Relaxed point defects in ThInPt (P-62m)

Each is one defect in a periodic cell, named by the atoms that it adds and removes. Nearby atoms may have rearranged, and its site needn't be the most stable one. Unless it was free, the lattice is the bulk crystal's, which may come from another functional.

One In vacancy (In17Pt18Th18), relaxed in r2SCAN:
53
Lattice="7.5995 0 -8.384 -3.7997 6.5813 -8.384 3.7997 6.5813 8.384" pbc="T T T"
Pt 3.725 6.581 -14.653
In 2.851 4.95 -12.544
In 2.851 8.212 -12.544
Th 5.389 3.855 -10.482
Pt 3.838 6.581 -10.496
Th 5.389 9.307 -10.482
Th 0.624 6.581 -10.391
In 6.675 1.583 -8.384
Pt 3.806 2.195 -8.373
Pt 0.061 4.356 -8.389
In 2.907 4.957 -8.39
In 5.694 6.581 -8.385
In 2.907 8.206 -8.39
Pt 3.806 10.968 -8.373
In 6.675 11.58 -8.384
Th 0.635 6.581 -6.371
Th 1.581 2.718 -6.275
Th 5.383 3.849 -6.284
Pt 3.811 6.581 -6.284
Th 8.265 6.581 -6.285
Th 5.383 9.314 -6.284
Th 1.581 10.445 -6.275
Pt 3.783 2.192 -4.166
Pt 0.002 4.392 -4.204
Pt 7.59 4.382 -4.202
In 2.845 4.956 -4.188
In -1.913 6.581 -4.24
In 5.675 6.581 -4.2
In 2.845 8.206 -4.188
Pt 0.002 8.771 -4.204
Pt 7.59 8.78 -4.202
Pt 3.783 10.971 -4.166
Th 1.567 2.661 -2.051
Th 5.373 3.878 -2.093
Th 0.663 6.581 -2.111
Pt 3.808 6.581 -2.097
Th 8.252 6.581 -2.099
Th 5.373 9.285 -2.093
Th 1.567 10.501 -2.051
Pt 3.86 2.225 -0.005
Pt 0.011 4.362 -0.002
In 2.86 4.969 0.007
In 5.684 6.581 0.012
In 2.86 8.193 0.007
Pt 0.011 8.801 -0.002
Th 1.573 2.637 2.032
Th 1.573 10.526 2.032
Pt 3.819 6.581 2.119
Th 8.247 6.581 2.117
In 2.842 4.919 4.153
In 2.842 8.243 4.153
In 5.672 6.581 4.251
Pt 3.708 6.581 6.261
